Relaxed structures from a DFT study of these cases:
- the Ru-O pair (Ru on Al's site and interstitial O) in Al (Fm-3m); 108-site supercell
- Ru on Al's site in Al (Fm-3m); 108-site supercell
- interstitial O in Al (Fm-3m); 108-site supercell

They can include metastable forms, forms that only their symmetry keeps from distorting, and reference structures, such as a clean host or a free molecule. Many lattices were held, and may come from another functional. Learned potentials proposed many of the starting structures, and made any amorphous part.

A supercell with Ru in place of Al and interstitial O (107 Al, 1 O and 1 Ru atoms), relaxed in r2SCAN with forces of up to 0.14 eV/Å left:
109
Lattice="0 0 11.9621 11.9621 0 0 0 11.9621 0" pbc="T T T"
Al 6.003 1.938 0.03
Al 1.993 1.997 0.001
Al 9.926 1.951 0.027
Al 3.987 3.989 0.006
Al 7.968 4.028 0.018
Al 5.972 5.982 0.004
Al 9.972 5.981 0.001
Al 7.973 7.943 0.003
Al 0.001 7.974 0.006
Al 1.994 9.959 0.004
Al 6.033 10.02 0.004
Al 9.913 9.99 0.03
Ru 7.962 11.95 0.029
Al 0.041 11.955 0.018
Al 3.956 11.96 0.003
Al 7.968 1.938 1.944
Al 9.913 11.955 1.944
Al 4.004 1.976 1.982
Al 11.941 1.974 1.977
Al 1.993 3.983 1.995
Al 5.993 3.966 1.981
Al 9.949 3.966 1.977
Al 3.991 5.981 1.998
Al 7.972 5.981 2.001
Al 11.958 5.981 1.995
Al 1.994 7.978 1.998
Al 5.998 7.995 1.975
Al 9.951 7.992 1.982
Al 4.007 9.985 1.975
Al 7.969 10.012 1.952
Al 11.941 9.98 1.981
Al 1.994 11.96 2.001
Al 6.025 11.956 1.952
Al 9.953 1.978 3.949
Al 11.957 0 3.982
Al 2 2.002 3.979
Al 5.997 1.974 3.964
Al 4.003 3.972 3.978
Al 7.975 3.982 3.982
Al 11.956 3.981 3.966
Al 1.994 5.982 3.99
Al 5.979 5.977 3.986
Al 9.977 5.987 3.979
Al 3.998 7.985 3.975
Al 7.971 7.974 3.982
Al 11.947 7.991 3.978
Al 1.99 9.966 3.986
Al 5.99 9.977 3.961
Al 9.949 9.984 3.964
Al 3.986 11.959 3.982
Al 7.97 11.958 4.006
Al 1.994 0 5.98
Al 9.975 -0.001 5.959
Al 0.025 2.007 5.95
Al 3.993 1.997 5.98
Al 7.974 2 5.959
Al 2.002 3.996 5.974
Al 5.982 3.981 5.984
Al 9.982 4.012 5.95
Al 0.009 5.99 5.974
Al 3.989 5.979 5.984
Al 7.975 5.982 5.98
Al 1.991 7.976 5.984
Al 5.97 7.971 5.977
Al 9.971 7.981 5.98
Al 7.965 9.942 5.961
Al 3.984 9.957 5.977
Al 11.956 9.969 5.984
Al 5.955 11.953 5.961
Al 10.055 2.081 7.887
Al 7.905 11.892 7.883
Al 0.013 0.003 7.978
Al 2.005 2.004 7.971
Al 5.975 1.978 7.998
Al 0.024 4.011 7.972
Al 4 3.978 7.988
Al 7.978 4 7.978
Al 2.002 5.989 7.97
Al 5.978 5.979 7.981
Al 9.979 5.993 7.971
Al 3.997 7.984 7.985
Al 7.972 7.97 7.976
Al 11.953 7.988 7.988
Al 1.992 9.965 7.981
Al 5.978 9.966 7.991
Al 9.952 9.963 7.998
Al 3.983 11.959 7.976
O 8.985 1.01 8.943
Al 0.002 1.983 9.983
Al 3.999 1.98 9.989
Al 1.997 3.989 9.962
Al 5.992 3.968 9.994
Al 9.957 3.989 9.983
Al 0.001 5.984 9.962
Al 3.993 5.983 9.964
Al 7.973 5.988 9.968
Al 1.996 7.98 9.964
Al 5.998 7.998 9.987
Al 9.954 7.986 9.989
Al 4.011 9.985 9.987
Al 7.972 10.001 10.028
Al 11.943 9.979 9.994
Al 2.001 11.96 9.968
Al 6.013 11.959 10.028
Al 7.921 1.984 10.12
Al 9.959 11.908 10.12
Al 11.961 3.986 11.96
Al 1.994 5.981 11.959
Al 3.991 7.979 11.96

A supercell with Ru in place of Al and interstitial O (107 Al, 1 O and 1 Ru atoms), relaxed in r2SCAN with forces of up to 0.13 eV/Å left:
109
Lattice="0 0 11.9621 11.9621 0 0 0 11.9621 0" pbc="T T T"
Al 0.023 0 0.003
Al 3.963 -0.001 0.02
Ru 7.992 0.016 0.017
Al 9.922 1.948 0.006
Al 6.039 1.969 0.021
Al 3.99 3.986 0.003
Al 7.983 4.022 0.008
Al 1.989 5.975 0.006
Al 5.976 5.982 0.003
Al 3.979 7.95 0.026
Al 7.974 7.953 0
Al 11.954 7.975 0.006
Al 1.971 9.957 0.026
Al 6.033 10.014 0.023
Al 9.92 10.024 0.004
Al 9.92 0.003 1.945
Al 7.981 1.948 1.948
Al 7.978 10.024 1.945
Al 1.993 0 1.998
Al 6.038 0.006 1.953
Al 4.012 1.976 1.977
Al 11.942 1.973 1.975
Al 1.997 3.981 1.996
Al 6.001 3.969 1.98
Al 9.952 3.964 1.977
Al 3.988 5.976 2.004
Al 7.971 5.984 1.994
Al 11.959 5.982 1.997
Al 1.988 7.972 2.005
Al 5.996 7.996 1.978
Al 9.95 8.003 1.975
Al 4.007 9.981 1.988
Al 11.936 9.986 1.981
Al 3.987 0.004 3.975
Al 7.977 0 4.011
Al 11.956 0.003 3.981
Al 1.987 2.005 3.978
Al 5.998 1.979 3.963
Al 9.949 1.973 3.967
Al 3.997 3.977 3.972
Al 7.972 3.98 3.986
Al 11.95 3.975 3.975
Al 1.997 5.983 3.993
Al 5.978 5.978 3.981
Al 9.971 5.982 3.984
Al 4.001 7.986 3.977
Al 7.98 7.975 3.979
Al 11.952 7.991 3.978
Al 1.992 9.966 3.984
Al 6.002 9.982 3.956
Al 9.956 9.986 3.961
Al 1.968 0.008 5.956
Al 5.979 0.002 5.957
Al 9.972 0 5.98
Al 3.984 2.018 5.96
Al 7.973 1.995 5.983
Al 11.953 2.005 5.975
Al 1.99 3.994 5.977
Al 5.975 3.985 5.978
Al 9.971 3.981 5.984
Al 0.005 5.983 5.985
Al 3.988 5.981 5.98
Al 7.981 5.975 5.976
Al 1.999 7.979 5.986
Al 5.984 7.955 5.959
Al 9.98 7.972 5.975
Al 3.992 9.965 5.963
Al 8 9.957 5.958
Al 11.958 9.966 5.98
Al 3.913 0.076 7.9
Al 6.081 9.902 7.916
Al 7.994 -0.001 7.95
Al 11.95 0.004 7.974
Al 1.973 2.018 7.971
Al 6.002 2 7.996
Al 9.952 1.976 8
Al 3.995 3.984 7.982
Al 7.977 3.986 7.978
Al 11.947 3.977 7.984
Al 1.993 5.981 7.975
Al 5.98 5.971 7.973
Al 9.979 5.976 7.976
Al 3.997 7.963 7.984
Al 8.001 7.95 7.967
Al 11.952 7.986 7.988
Al 1.976 9.965 7.979
Al 9.963 9.981 7.994
O 4.998 10.979 8.986
Al 1.97 0.002 9.966
Al 9.928 0.006 10.025
Al 4.009 2 9.99
Al 7.996 1.969 10.026
Al 11.938 1.979 9.986
Al 1.991 3.985 9.963
Al 6.003 3.981 9.99
Al 9.955 3.969 9.988
Al 3.986 5.971 9.968
Al 7.978 5.982 9.964
Al 11.955 5.978 9.966
Al 1.972 7.955 9.972
Al 5.999 7.976 9.987
Al 9.953 7.996 9.984
Al 7.998 10.014 10.02
Al 11.93 9.982 9.989
Al 6.095 0.068 10.082
Al 3.928 9.902 10.068
Al 1.996 1.995 11.961
Al 11.961 3.98 11.959
Al 9.969 5.984 11.959

A supercell with Ru in place of Al and interstitial O (107 Al, 1 O and 1 Ru atoms), relaxed in r2SCAN with forces of up to 0.17 eV/Å left:
109
Lattice="0 0 11.9621 11.9621 0 0 0 11.9621 0" pbc="T T T"
Al 4.001 3.978 -0.001
Al 3.967 7.955 0
Al 7.972 7.954 0.003
Al 11.952 7.988 -0.001
Al 3.967 11.959 0.003
O 6.901 10.888 1.074
Al 9.931 0.01 1.917
Al 7.984 1.956 1.917
Al 1.991 0.003 1.998
Al 3.985 2.005 1.989
Al 11.949 1.98 1.968
Al 1.986 3.982 1.997
Al 6 3.966 1.975
Al 9.955 3.975 1.968
Al 3.982 5.966 1.997
Al 7.978 5.978 1.998
Al 11.957 5.973 1.997
Al 5.961 7.928 2.014
Al 1.978 7.97 1.997
Al 9.98 7.972 1.989
Al 3.94 9.948 2.014
Al 11.941 9.987 1.975
Al 5.901 0.061 2.073
Al 8.036 9.889 2.073
Al 9.954 1.979 3.948
Al 3.967 0 4.007
Al 11.952 0.001 3.974
Al 1.988 1.996 3.986
Al 5.986 2.005 3.99
Al 3.992 3.982 3.983
Al 7.976 3.978 3.974
Al 11.949 3.974 3.97
Al 1.989 5.977 3.985
Al 5.978 5.966 3.993
Al 9.971 5.976 3.986
Al 3.976 7.963 3.999
Al 7.974 7.955 4.007
Al 11.957 7.979 3.983
Al 5.961 9.948 4.034
Al 1.978 9.966 3.993
Al 9.98 9.973 3.99
Al 7.972 11.959 4.008
Al 1.988 0.001 5.987
Al 5.977 0.003 5.984
Al 9.976 0.004 5.961
Al 3.989 1.996 5.986
Al 7.979 2.002 5.961
Al 11.959 1.995 5.974
Al 1.995 3.985 5.979
Al 5.978 3.982 5.989
Al 9.97 3.984 5.974
Al 3.99 5.977 5.985
Al 7.976 5.975 5.987
Al 11.96 5.983 5.979
Al 1.989 7.977 5.985
Al 5.978 7.97 5.996
Al 9.971 7.976 5.986
Al 3.982 9.966 5.996
Al 7.978 9.964 5.984
Al 11.957 9.965 5.989
Al 7.984 0.01 7.921
Al 0.008 0.006 7.967
Al 4.001 0.001 7.985
Al 2.001 1.995 7.978
Al 6.007 1.98 7.988
Al 9.968 1.993 7.965
Al 4.005 3.974 7.988
Al 7.981 3.995 7.967
Al 11.954 3.98 7.982
Al 1.995 5.983 7.977
Al 5.978 5.973 7.98
Al 9.97 5.988 7.978
Al 3.992 7.979 7.98
Al 7.976 7.988 7.985
Al 11.949 7.993 7.988
Al 1.986 9.965 7.98
Al 6 9.987 7.996
Al 9.955 9.994 7.988
Al 2.014 0.004 9.96
Al 6.058 0.01 10.006
Al 9.974 0.037 9.963
Al 0.01 1.993 9.969
Al 4.026 1.979 9.983
Al 8.011 1.999 9.963
Al 2.001 3.984 9.967
Al 6.007 3.975 9.982
Al 9.968 3.997 9.969
Al 3.989 5.976 9.966
Al 7.979 6.001 9.96
Al 11.959 5.988 9.967
Al 1.988 7.976 9.966
Al 5.986 7.972 9.957
Al 9.954 8.014 9.983
Al 3.985 9.973 9.957
Al 7.984 10.045 10.006
Al 11.949 9.994 9.982
Ru 8.186 0.211 11.751
Al 9.974 1.999 11.925
Al 5.901 9.889 11.901
Al 0.054 0.01 11.952
Al 2.014 2.002 11.958
Al 6.058 1.956 11.952
Al 0.008 3.995 11.956
Al 7.984 4.041 11.952
Al 1.988 5.975 11.961
Al 5.977 5.978 11.959
Al 9.976 6.001 11.958
Al 1.991 9.964 11.959
Al 9.931 10.045 11.952
